Relaxed structures from a DFT study of one H2 molecule in organosilicate glass (SiCOH) with one methyl group to each Si (modelled as Si22C22O33H66)

They can include metastable forms, forms that only their symmetry keeps from distorting, and reference structures, such as a clean host or a free molecule. Many lattices were held, and may come from another functional. Learned potentials proposed many of the starting structures, and made any amorphous part.

A cell of the film with one added H2 (22 C, 68 H, 33 O and 22 Si atoms), relaxed in r2SCAN+rVV10:
145
Lattice="11.0894 -0.0019 -0.0105 -0.0254 12.0279 0.3979 -0.02 0.3939 12.4046" pbc="T T T"
Si 4.73 3.529 0.134
C 5.835 2.058 0.166
H 0.982 1.746 0.271
O 1.307 7.081 0.318
C 0.805 2.82 0.387
O 5.563 4.853 0.606
H 10.85 2.948 0.67
O 6.147 7.376 0.986
Si 6.344 9.004 1.099
H 6.208 1.875 1.178
O 3.496 3.321 1.175
O 3.673 6.58 1.263
H 3.964 9.533 1.415
Si 5.222 6.157 1.525
Si 1.952 3.486 1.659
Si 2.096 6.573 1.654
H 9.397 4.214 1.848
H 8.943 2.499 1.872
H 10.049 7.144 1.89
O 7.727 9.269 1.937
O 1.635 5.052 1.997
C 4.881 9.73 1.983
H 4.982 10.815 2.095
H 10.609 12.051 2.117
H 7.722 3.742 2.167
H 8.516 6.32 2.201
H 0.857 10.904 2.214
C 8.768 3.472 2.348
C 9.276 6.969 2.643
H 0.974 0.41 2.709
H 2.01 8.718 2.842
C 0.279 11.632 2.796
H 7.447 12.065 2.876
H 4.756 9.301 2.985
O 1.794 2.671 3.055
C 1.786 7.676 3.092
Si 8.528 8.563 3.165
C 5.467 5.78 3.312
H 6.097 0.589 3.457
H 9.73 6.436 3.481
H 0.756 7.635 3.452
H 4.856 4.912 3.589
H 6.505 5.555 3.577
O 9.7 9.551 3.661
H 5.152 6.625 3.934
H 2.444 7.397 3.924
C 6.972 11.997 3.862
H 6.662 10.956 4
Si 9.123 3.376 4.155
Si 10.555 10.809 4.217
O 10.718 3.29 4.434
O 7.448 8.333 4.371
Si 1.193 2.901 4.556
Si 8.15 0.495 4.799
O 8.357 2.101 4.787
O 8.547 4.694 4.911
H 2.103 5.167 4.88
H 4.354 1.439 4.958
H 3.797 11.822 4.986
O 9.577 11.825 5.02
O 1.333 1.485 5.341
O 0.571 10.245 5.276
C 3.995 0.505 5.405
C 2.155 4.218 5.422
H 3.211 3.929 5.488
H 10.368 7.361 5.574
H 0.101 5.802 5.737
Si 7.334 8.168 5.984
H 6.317 3.334 6.219
C 10.427 6.444 6.171
H 4.896 8.028 6.161
H 5.45 9.717 6.226
Si 2.432 0.799 6.332
Si 8.813 5.552 6.266
H 5.61 3.479 6.407
H 1.799 4.374 6.446
O 7.581 6.615 6.41
H 1.759 7.876 6.353
H 4.772 12.144 6.436
C 5.67 8.696 6.554
O 8.515 9.084 6.629
O 7.484 12.128 6.636
Si 0.933 10.134 6.857
C 1.934 8.612 7.142
H 10.766 6.719 7.174
H 3.002 8.849 7.157
O 1.785 11.442 7.311
O 8.786 4.53 7.529
O 2.721 1.791 7.594
H 5.607 8.669 7.648
O 10.661 10.115 7.739
H 3.237 6.104 7.912
Si 9.183 9.547 8.025
O 9.015 1.196 8.114
H 4.617 5.005 8.056
H 1.669 8.151 8.098
Si 7.779 12.181 8.232
H 5.86 1.56 8.317
C 3.968 5.687 8.614
C 6.264 0.626 8.725
O 8.266 10.694 8.71
O 0.396 1.787 8.807
Si 1.975 2.075 9.017
H 4.587 6.51 8.984
O 9.229 8.29 9.029
H 5.467 11.883 9.019
Si 8.877 4.607 9.155
Si 9.959 1.721 9.33
O 2.156 3.646 9.392
O 9.92 5.797 9.541
H 6.81 5.872 9.507
H 6.512 4.134 9.598
O 9.471 3.216 9.736
H 3.281 8.67 9.71
H 6.446 0.771 9.794
C 7.217 4.924 9.876
Si 3.099 4.824 9.989
Si 9.933 7.315 10.117
C 2.713 0.966 10.294
H 3.795 1.121 10.347
O 0.401 7.774 10.268
H 2.51 11.951 10.407
C 9.827 0.606 10.794
O 2.165 5.865 10.823
C 3.07 8.594 10.78
H 10.132 11.62 10.94
O 4.144 4.14 11.032
H 7.25 4.976 10.969
Si 1.715 7.398 11.145
H 2.803 9.593 11.142
H 8.795 0.537 11.157
H 5.604 10.079 11.239
H 2.296 1.126 11.293
H 3.986 8.283 11.294
H 7.343 9.743 11.251
H 10.444 0.971 11.621
H 7.971 7.252 11.598
C 9.049 7.396 11.716
H 0.919 3.698 11.819
C 6.519 10.164 11.834
H 6.68 2.595 11.912
H 6.723 11.234 11.964
H 5.278 1.555 12.243
H 9.208 8.352 12.225
H 9.417 6.604 12.375

A cell of the film with one added H2 (22 C, 68 H, 33 O and 22 Si atoms), relaxed in r2SCAN+rVV10:
145
Lattice="11.0894 -0.0019 -0.0105 -0.0254 12.0279 0.3979 -0.02 0.3939 12.4046" pbc="T T T"
C 5.867 2.082 0.136
Si 4.752 3.547 0.127
H 1.052 1.709 0.339
O 1.296 7.043 0.348
C 0.86 2.78 0.452
H 11.011 9.189 0.468
O 5.585 4.879 0.575
H 10.584 9.789 0.581
H 10.907 2.895 0.749
O 6.15 7.401 0.981
H 6.259 1.903 1.142
Si 6.354 9.027 1.104
O 3.548 3.329 1.202
O 3.682 6.584 1.261
Si 5.237 6.172 1.511
H 3.98 9.528 1.482
Si 2.01 3.473 1.707
Si 2.112 6.56 1.676
H 8.947 2.497 1.837
H 9.415 4.208 1.813
H 10.062 7.148 1.841
O 7.756 9.281 1.914
O 1.675 5.036 2.037
C 4.908 9.741 2.025
H 7.739 3.75 2.141
H 4.996 10.827 2.131
H 10.687 12.061 2.135
H 8.537 6.324 2.193
C 8.783 3.47 2.316
H 0.979 10.977 2.304
C 9.305 6.979 2.612
H 0.976 0.475 2.809
H 1.981 8.719 2.837
C 0.336 11.671 2.855
H 7.463 12.077 2.859
H 4.816 9.313 3.031
O 1.883 2.671 3.114
C 1.802 7.673 3.106
Si 8.562 8.573 3.138
C 5.494 5.779 3.292
H 6.109 0.591 3.441
H 9.776 6.452 3.445
H 0.781 7.602 3.487
H 4.893 4.901 3.562
H 6.535 5.563 3.551
O 9.736 9.561 3.631
C 6.989 12.004 3.844
H 5.171 6.614 3.924
H 2.485 7.428 3.927
H 6.684 10.961 3.979
Si 9.147 3.375 4.122
Si 10.576 10.81 4.23
O 7.484 8.341 4.345
O 10.745 3.288 4.39
Si 1.215 2.904 4.587
Si 8.161 0.5 4.787
O 8.387 2.101 4.762
O 8.574 4.699 4.869
H 2.11 5.171 4.941
O 9.579 11.805 5.033
H 3.787 11.892 4.958
H 4.394 1.458 5.06
O 0.571 10.224 5.298
C 3.993 0.506 5.429
O 1.326 1.49 5.381
C 2.14 4.223 5.488
H 3.192 3.935 5.599
H 10.358 7.382 5.559
H 0.108 5.833 5.725
Si 7.338 8.165 5.954
H 4.895 8.02 6.089
H 5.445 9.709 6.149
Si 8.817 5.553 6.23
C 10.422 6.463 6.153
Si 2.429 0.789 6.358
O 7.578 6.608 6.373
H 1.761 7.871 6.379
H 4.746 12.073 6.442
H 1.742 4.382 6.496
C 5.661 8.691 6.49
O 8.504 9.079 6.63
O 7.477 12.148 6.62
Si 0.922 10.123 6.883
H 10.748 6.74 7.161
C 1.915 8.598 7.181
H 2.983 8.833 7.227
O 1.782 11.429 7.327
O 8.789 4.524 7.487
O 2.73 1.768 7.626
H 5.579 8.675 7.583
O 10.643 10.117 7.752
H 3.199 6.086 7.91
Si 9.16 9.554 8.028
O 9.015 1.198 8.104
H 4.582 4.993 8.057
H 1.625 8.125 8.123
Si 7.768 12.197 8.216
H 5.846 1.582 8.265
C 3.932 5.676 8.614
C 6.255 0.664 8.701
O 8.237 10.705 8.695
O 0.4 1.743 8.823
Si 1.973 2.054 9.043
H 4.548 6.504 8.977
O 9.198 8.308 9.045
H 5.459 11.917 9.022
Si 8.875 4.602 9.113
Si 9.955 1.718 9.324
O 2.134 3.629 9.41
H 6.773 5.817 9.45
O 9.898 5.809 9.497
H 6.522 4.072 9.552
O 9.495 3.228 9.703
H 3.24 8.649 9.726
H 6.439 0.844 9.765
C 7.205 4.884 9.827
Si 3.069 4.818 9.995
Si 9.881 7.307 10.122
C 2.719 0.966 10.331
O 0.34 7.772 10.327
H 3.793 1.163 10.409
H 2.565 11.945 10.438
C 9.784 0.628 10.802
O 2.121 5.857 10.816
C 3.017 8.588 10.795
H 7.233 4.944 10.919
O 4.121 4.152 11.043
H 10.037 11.627 10.952
H 2.733 9.589 11.136
H 8.755 0.615 11.179
Si 1.673 7.383 11.165
H 7.318 9.77 11.246
H 2.274 1.106 11.319
H 3.932 8.298 11.323
H 5.579 10.107 11.255
H 7.864 7.186 11.513
H 10.431 0.971 11.616
C 8.934 7.327 11.688
C 6.502 10.194 11.839
H 6.698 2.622 11.867
H 0.955 3.656 11.881
H 6.709 11.263 11.964
H 5.307 1.576 12.226
H 9.062 8.264 12.235
H 9.271 6.513 12.338

A cell of the film with one added H2 (22 C, 68 H, 33 O and 22 Si atoms), relaxed in r2SCAN+rVV10:
145
Lattice="11.0894 -0.0019 -0.0105 -0.0254 12.0279 0.3979 -0.02 0.3939 12.4046" pbc="T T T"
C 5.825 2.057 0.188
Si 4.726 3.534 0.184
H 0.972 1.747 0.255
O 1.283 7.088 0.29
C 0.807 2.825 0.353
H 10.845 2.972 0.597
O 5.563 4.836 0.704
O 6.128 7.384 0.93
Si 6.35 9.009 1.06
H 6.198 1.855 1.197
O 3.478 3.305 1.206
O 3.65 6.583 1.209
H 3.969 9.527 1.373
Si 5.198 6.196 1.529
Si 2.077 6.578 1.622
Si 1.924 3.488 1.653
H 9.014 2.528 1.864
H 9.512 4.231 1.888
H 10.036 7.12 1.905
O 7.725 9.251 1.916
C 4.885 9.749 1.932
O 1.615 5.059 1.971
H 4.977 10.837 2.014
H 7.811 3.797 2.121
H 10.654 12.051 2.118
H 8.502 6.308 2.235
H 0.882 10.883 2.226
C 8.842 3.498 2.345
H 1.014 0.386 2.724
C 9.265 6.963 2.663
H 2.014 8.717 2.833
C 0.311 11.618 2.803
H 4.767 9.349 2.947
H 7.427 11.986 2.869
O 1.724 2.68 3.048
C 1.78 7.674 3.069
Si 8.523 8.567 3.159
H 5.209 2.875 3.34
C 5.402 5.974 3.346
H 0.749 7.637 3.426
H 6.063 0.447 3.461
H 9.718 6.442 3.509
H 6.402 5.643 3.643
O 9.694 9.563 3.642
H 5.842 2.873 3.734
H 4.683 5.234 3.713
H 5.205 6.921 3.86
H 2.433 7.376 3.898
C 6.969 11.902 3.861
H 6.715 10.849 4.012
Si 9.112 3.359 4.164
Si 10.558 10.809 4.215
O 7.444 8.358 4.368
O 10.69 3.242 4.519
Si 1.176 2.88 4.572
O 8.295 2.08 4.723
Si 8.137 0.469 4.777
O 8.517 4.666 4.925
H 2.078 5.151 4.889
H 3.818 11.78 5.011
O 9.584 11.838 5.004
H 4.442 1.351 5.075
O 1.368 1.456 5.33
O 0.55 10.229 5.289
C 2.148 4.198 5.424
C 4.014 0.422 5.464
H 3.206 3.915 5.468
H 10.355 7.318 5.586
H 0.071 5.754 5.781
Si 7.315 8.169 5.978
C 10.397 6.408 6.196
H 4.881 8.011 6.153
H 5.416 9.707 6.191
Si 2.437 0.763 6.347
Si 8.772 5.534 6.275
H 1.742 7.865 6.34
O 7.55 6.611 6.388
H 1.811 4.348 6.455
C 5.646 8.693 6.537
H 4.74 11.995 6.513
O 8.494 9.074 6.642
O 7.494 12.119 6.628
Si 0.912 10.113 6.87
C 1.921 8.592 7.137
H 2.988 8.832 7.147
H 10.727 6.694 7.199
O 1.754 11.425 7.332
O 2.733 1.769 7.597
O 8.708 4.529 7.552
H 5.582 8.684 7.631
O 10.645 10.081 7.757
H 3.299 6.096 7.914
Si 9.158 9.536 8.04
O 9.058 1.186 8.082
H 4.687 5.014 8.093
H 1.663 8.119 8.088
Si 7.799 12.192 8.22
H 5.914 1.623 8.284
C 4.022 5.696 8.634
C 6.301 0.691 8.713
O 8.254 10.7 8.713
O 0.415 1.832 8.806
Si 1.999 2.083 9.019
H 4.626 6.532 9.002
H 5.485 11.964 9.033
O 9.181 8.284 9.053
Si 8.848 4.599 9.175
Si 9.977 1.722 9.313
O 2.219 3.65 9.387
O 9.901 5.789 9.535
H 6.798 5.867 9.622
O 9.451 3.202 9.731
H 6.497 4.129 9.701
H 3.254 8.705 9.691
H 6.493 0.862 9.777
Si 3.131 4.842 10.001
C 7.217 4.912 9.959
Si 9.915 7.305 10.119
O 0.382 7.774 10.24
C 2.714 0.968 10.303
H 3.798 1.111 10.362
H 2.503 11.954 10.416
C 9.859 0.587 10.763
O 2.163 5.885 10.792
C 3.041 8.623 10.761
H 10.198 11.615 10.898
H 7.295 4.949 11.05
H 8.827 0.481 11.113
O 4.152 4.186 11.084
Si 1.699 7.411 11.118
H 2.76 9.618 11.124
H 7.386 9.744 11.231
H 5.646 10.069 11.188
H 2.295 1.134 11.299
H 3.959 8.323 11.276
H 10.456 0.959 11.6
H 7.984 7.23 11.642
C 9.064 7.372 11.737
H 0.962 3.689 11.785
C 6.551 10.166 11.797
H 6.668 2.603 11.936
H 6.746 11.238 11.922
H 5.263 1.563 12.249
H 9.235 8.325 12.247
H 9.448 6.576 12.383

A cell of the film with one added H2 (22 C, 68 H, 33 O and 22 Si atoms), relaxed in r2SCAN+rVV10:
145
Lattice="11.0894 -0.0019 -0.0105 -0.0254 12.0279 0.3979 -0.02 0.3939 12.4046" pbc="T T T"
Si 4.721 3.52 0.132
C 5.812 2.039 0.195
H 0.957 1.8 0.273
O 1.358 7.122 0.28
C 0.78 2.875 0.385
O 5.564 4.842 0.588
H 10.825 3.003 0.669
O 6.199 7.345 0.973
Si 6.394 8.973 1.096
H 6.15 1.847 1.217
O 3.474 3.357 1.165
O 3.706 6.605 1.26
H 4.019 9.527 1.416
Si 5.246 6.147 1.512
H 3.341 0.151 1.641
Si 2.124 6.62 1.632
Si 1.933 3.539 1.651
H 8.929 2.474 1.895
H 9.356 4.195 1.866
H 10.071 7.11 1.91
O 7.774 9.237 1.94
H 3.259 0.783 2.026
O 1.639 5.108 1.988
C 4.938 9.692 1.991
H 5.065 10.77 2.127
H 10.414 12.017 2.112
H 7.69 3.699 2.19
H 8.535 6.29 2.209
H 0.77 11.008 2.182
C 8.74 3.445 2.37
H 0.764 0.522 2.66
C 9.296 6.932 2.66
H 2.021 8.782 2.795
C 0.14 11.681 2.774
H 7.433 12.038 2.903
O 1.774 2.722 3.048
H 4.801 9.246 2.983
C 1.801 7.741 3.053
Si 8.55 8.527 3.18
C 5.484 5.76 3.298
H 0.768 7.698 3.406
H 6.069 0.553 3.469
H 9.746 6.391 3.494
H 4.854 4.904 3.571
H 6.516 5.514 3.565
O 9.72 9.507 3.698
H 5.183 6.609 3.922
H 2.453 7.473 3.893
C 6.951 11.97 3.885
H 6.65 10.927 4.024
Si 9.101 3.355 4.176
Si 10.527 10.81 4.223
O 10.698 3.279 4.449
O 7.453 8.303 4.371
Si 1.181 2.919 4.557
Si 8.12 0.473 4.828
O 8.344 2.075 4.807
O 8.523 4.671 4.934
H 2.078 5.189 4.892
H 4.398 1.451 5.016
H 3.82 11.853 4.994
O 9.536 11.779 5.066
O 0.598 10.295 5.245
O 1.351 1.496 5.324
C 4.01 0.514 5.433
C 2.13 4.239 5.433
H 3.186 3.955 5.509
H 10.335 7.355 5.578
H 0.072 5.798 5.722
Si 7.318 8.151 5.984
H 4.877 8.017 6.117
C 10.403 6.436 6.17
H 5.431 9.705 6.198
Si 2.433 0.811 6.333
Si 8.791 5.54 6.281
H 1.721 7.88 6.33
O 7.558 6.601 6.424
H 1.764 4.392 6.453
C 5.645 8.682 6.526
H 4.766 12.124 6.473
O 8.486 9.073 6.64
O 7.447 12.121 6.666
Si 0.934 10.152 6.831
C 1.93 8.625 7.103
H 2.999 8.852 7.079
H 10.756 6.707 7.169
O 1.78 11.456 7.309
O 2.707 1.802 7.598
O 8.771 4.534 7.556
H 5.564 8.652 7.618
O 10.653 10.118 7.696
H 3.253 6.074 7.899
H 4.59 4.923 8.015
Si 9.184 9.544 8.018
O 8.986 1.201 8.136
H 1.691 8.179 8.073
H 5.835 1.529 8.345
Si 7.763 12.17 8.258
C 3.981 5.631 8.587
O 8.276 10.687 8.72
C 6.248 0.602 8.759
O 0.376 1.786 8.796
H 4.641 6.429 8.941
Si 1.953 2.07 9.02
O 9.264 8.288 9.022
H 5.457 11.853 9.062
Si 8.889 4.62 9.179
Si 9.945 1.725 9.34
O 2.135 3.637 9.41
O 9.956 5.798 9.542
H 6.857 5.928 9.585
H 6.52 4.196 9.655
H 3.354 8.624 9.651
H 6.433 0.759 9.827
O 9.471 3.222 9.755
C 7.248 4.965 9.931
Si 3.11 4.801 9.982
Si 9.986 7.321 10.105
O 0.458 7.776 10.223
C 2.674 0.948 10.296
H 3.757 1.095 10.363
H 2.467 11.937 10.399
C 3.137 8.58 10.723
C 9.829 0.612 10.808
O 2.207 5.866 10.818
H 10.11 11.62 10.948
O 4.156 4.107 11.018
H 7.3 4.999 11.024
Si 1.768 7.407 11.11
H 2.882 9.592 11.056
H 8.804 0.562 11.193
H 4.046 8.27 11.248
H 5.65 10.078 11.246
H 2.247 1.104 11.291
H 7.389 9.735 11.251
H 10.47 0.968 11.62
H 8.061 7.265 11.64
C 9.141 7.414 11.726
H 0.893 3.747 11.814
C 6.567 10.152 11.841
H 6.677 2.578 11.97
H 6.776 11.219 11.985
H 5.26 1.542 12.248
H 9.313 8.372 12.225
H 9.533 6.626 12.376

A cell of the film with one added H2 (22 C, 68 H, 33 O and 22 Si atoms), relaxed in r2SCAN+rVV10:
145
Lattice="11.0894 -0.0019 -0.0105 -0.0254 12.0279 0.3979 -0.02 0.3939 12.4046" pbc="T T T"
Si 4.707 3.555 0.134
H 0.953 1.791 0.247
C 5.807 2.081 0.178
O 1.295 7.115 0.308
C 0.776 2.864 0.369
H 10.82 2.99 0.649
O 5.539 4.878 0.609
O 6.131 7.401 0.981
Si 6.327 9.029 1.1
H 6.169 1.898 1.195
O 3.464 3.353 1.165
O 3.655 6.613 1.265
H 3.946 9.539 1.428
Si 5.203 6.186 1.525
Si 1.921 3.522 1.647
Si 2.076 6.608 1.648
H 10.601 0.055 1.72
H 8.916 2.534 1.874
H 9.373 4.247 1.852
H 10.031 7.164 1.895
O 7.71 9.29 1.939
O 1.611 5.088 1.989
C 4.864 9.75 1.989
H 4.955 10.837 2.091
H 7.696 3.779 2.166
H 8.496 6.344 2.206
H 0.829 10.942 2.207
C 8.741 3.506 2.35
C 9.257 6.992 2.647
H 0.943 0.446 2.704
H 1.976 8.754 2.836
C 0.251 11.665 2.793
H 7.43 12.081 2.874
O 1.755 2.704 3.042
H 4.75 9.328 2.994
C 1.762 7.71 3.086
Si 8.512 8.587 3.167
C 5.452 5.813 3.312
H 0.733 7.661 3.449
H 6.076 0.601 3.452
H 9.71 6.458 3.486
H 4.834 4.952 3.595
H 6.489 5.58 3.574
O 9.686 9.575 3.66
H 5.146 6.663 3.933
H 2.424 7.436 3.915
C 6.955 12.014 3.859
H 6.649 10.972 3.999
Si 9.094 3.405 4.158
Si 10.536 10.838 4.216
O 10.69 3.326 4.438
O 7.432 8.361 4.375
Si 1.165 2.935 4.547
Si 8.129 0.518 4.798
O 8.333 2.123 4.781
H 4.309 1.46 4.886
O 8.512 4.717 4.921
H 2.084 5.198 4.862
H 3.766 11.83 4.961
O 9.556 11.847 5.023
O 1.309 1.518 5.33
O 0.556 10.276 5.27
C 3.969 0.532 5.361
C 2.135 4.25 5.407
H 3.191 3.959 5.47
H 10.347 7.376 5.574
H 0.074 5.815 5.74
Si 7.321 8.201 5.988
H 6.228 3.358 6.239
C 10.403 6.461 6.174
H 4.882 8.085 6.159
H 5.452 9.768 6.242
Si 2.419 0.831 6.308
Si 8.784 5.577 6.273
H 1.745 7.907 6.347
H 1.784 4.412 6.431
O 7.559 6.647 6.418
H 4.762 12.196 6.387
H 5.514 3.3 6.453
C 5.661 8.741 6.56
O 8.509 9.112 6.628
O 7.461 12.153 6.635
Si 0.923 10.166 6.851
C 1.924 8.644 7.135
H 2.992 8.879 7.148
H 10.746 6.738 7.175
O 1.776 11.477 7.298
O 8.751 4.559 7.539
O 2.73 1.827 7.562
H 5.597 8.705 7.654
O 10.655 10.146 7.738
H 3.268 6.17 7.92
Si 9.176 9.577 8.024
O 9.018 1.226 8.09
H 4.653 5.079 8.068
H 1.659 8.184 8.091
Si 7.774 12.213 8.228
H 5.873 1.606 8.344
C 3.992 5.749 8.627
C 6.271 0.665 8.737
O 8.261 10.726 8.706
O 0.399 1.852 8.757
Si 1.979 2.128 8.981
H 4.6 6.572 9.014
O 9.22 8.318 9.026
H 5.467 11.93 9.028
Si 8.865 4.63 9.165
Si 9.97 1.753 9.299
O 2.17 3.7 9.349
O 9.909 5.823 9.54
H 6.509 4.148 9.643
H 6.799 5.887 9.557
O 9.466 3.236 9.73
H 3.271 8.716 9.707
H 6.463 0.795 9.807
C 7.216 4.939 9.913
Si 3.105 4.867 9.979
Si 9.927 7.342 10.112
C 2.702 1.024 10.269
H 3.783 1.186 10.336
O 0.396 7.8 10.255
H 2.51 12.007 10.383
C 9.874 0.613 10.748
O 2.165 5.9 10.816
C 3.059 8.633 10.777
H 10.196 11.639 10.87
O 4.133 4.164 11.027
H 7.267 4.985 11.006
H 8.848 0.518 11.118
Si 1.709 7.431 11.136
H 2.788 9.629 11.143
H 5.585 10.132 11.248
H 2.272 1.186 11.262
H 3.977 8.325 11.288
H 7.32 9.77 11.25
H 10.493 0.974 11.575
H 7.97 7.286 11.602
C 9.049 7.428 11.715
H 0.894 3.747 11.805
C 6.504 10.199 11.84
H 6.658 2.613 11.933
H 6.725 11.264 11.978
H 9.212 8.384 12.221
H 5.249 1.58 12.252
H 9.418 6.636 12.373

A cell of the film with one added H2 (22 C, 68 H, 33 O and 22 Si atoms), relaxed in r2SCAN+rVV10:
145
Lattice="11.0894 -0.0019 -0.0105 -0.0254 12.0279 0.3979 -0.02 0.3939 12.4046" pbc="T T T"
H 1.129 1.771 0.219
Si 4.722 3.454 0.205
C 5.837 1.994 0.279
O 1.353 7.096 0.333
C 0.835 2.801 0.445
O 5.56 4.809 0.561
H 10.893 2.775 0.794
O 6.167 7.348 0.839
Si 6.379 8.972 0.999
H 6.248 1.865 1.284
O 3.517 3.308 1.291
O 3.709 6.558 1.269
H 3.995 9.487 1.328
Si 5.27 6.143 1.454
H 10.758 0.083 1.7
Si 1.96 3.49 1.726
Si 2.135 6.575 1.67
H 8.926 2.525 1.871
H 9.451 4.219 1.863
H 10.112 7.136 1.919
O 7.751 9.225 1.858
C 4.914 9.689 1.89
O 1.648 5.064 2.023
H 5.013 10.774 2.004
H 7.747 3.814 2.123
H 8.566 6.33 2.198
H 0.956 10.939 2.231
C 8.775 3.504 2.342
H 1.067 0.435 2.743
C 9.317 6.981 2.653
C 0.371 11.672 2.799
H 7.429 12.019 2.835
H 2.057 8.727 2.855
H 4.798 9.26 2.893
O 1.762 2.699 3.13
C 1.846 7.683 3.109
Si 8.566 8.592 3.115
C 5.612 5.834 3.23
H 6.076 0.526 3.421
H 6.647 5.563 3.452
H 9.744 6.456 3.511
H 0.822 7.634 3.486
H 4.969 5.025 3.598
O 9.735 9.61 3.553
H 5.384 6.729 3.817
C 6.963 11.95 3.824
H 2.52 7.407 3.929
H 6.672 10.906 3.972
Si 9.069 3.384 4.16
Si 10.583 10.843 4.177
O 7.5 8.425 4.342
O 10.655 3.286 4.484
Si 1.132 2.91 4.62
Si 8.138 0.483 4.75
O 8.287 2.094 4.74
O 8.47 4.69 4.92
H 3.807 12.024 4.914
H 4.335 1.62 5.004
H 2.022 5.177 4.963
O 9.584 11.856 4.957
O 0.554 10.245 5.261
C 3.997 0.649 5.382
O 1.281 1.49 5.397
C 2.071 4.228 5.506
H 3.127 3.945 5.585
H 10.338 7.325 5.559
H 0.014 5.744 5.769
H 4.154 6.232 5.944
H 4.94 8.579 5.894
H 4.81 0.226 5.979
H 4.891 6.148 5.991
Si 7.372 8.255 5.953
C 10.358 6.421 6.176
Si 2.433 0.821 6.339
Si 8.717 5.578 6.26
O 7.508 6.678 6.348
H 1.675 7.83 6.338
H 5.787 10.034 6.45
H 1.701 4.382 6.525
C 5.763 8.942 6.515
O 8.617 9.066 6.62
O 7.494 12.093 6.59
Si 0.959 10.13 6.832
C 1.912 8.574 7.103
H 2.989 8.767 7.07
H 10.692 6.709 7.177
O 1.873 11.405 7.256
O 8.634 4.593 7.548
O 2.685 1.769 7.642
H 5.551 8.664 7.553
O 10.709 10.17 7.749
H 3.182 5.979 8.039
Si 9.24 9.568 8.024
O 8.935 1.217 8.109
H 4.482 4.789 8.108
H 1.67 8.142 8.079
H 5.783 1.491 8.236
Si 7.746 12.16 8.193
C 6.195 0.561 8.644
C 3.91 5.505 8.706
O 8.276 10.692 8.679
O 0.34 1.664 8.816
H 5.415 11.805 8.911
Si 1.911 1.97 9.065
H 4.599 6.28 9.053
O 9.307 8.335 9.055
Si 8.847 4.636 9.164
Si 9.896 1.715 9.321
O 2.054 3.523 9.522
O 9.917 5.816 9.5
H 6.345 0.699 9.719
O 9.494 3.245 9.676
H 6.507 4.168 9.744
H 6.825 5.905 9.743
H 3.351 8.486 9.665
C 7.245 4.931 10.015
Si 3.04 4.679 10.093
Si 9.992 7.316 10.113
C 2.641 0.802 10.293
O 0.478 7.712 10.256
H 2.567 11.814 10.282
H 3.694 1.044 10.473
C 3.162 8.454 10.742
C 9.688 0.669 10.828
O 2.155 5.76 10.932
H 9.887 11.646 11.016
O 4.086 3.965 11.113
H 7.359 4.914 11.104
H 2.935 9.474 11.071
H 5.658 10.073 11.146
H 8.664 0.723 11.213
Si 1.766 7.327 11.166
H 4.08 8.133 11.246
H 7.393 9.719 11.165
H 2.118 0.807 11.254
H 10.357 1.01 11.624
H 8.061 7.254 11.638
C 9.141 7.395 11.729
C 6.571 10.149 11.746
H 0.834 3.773 11.921
H 6.789 11.215 11.88
H 6.655 2.505 11.988
H 9.315 8.35 12.235
H 5.277 1.471 12.42
H 9.525 6.601 12.378
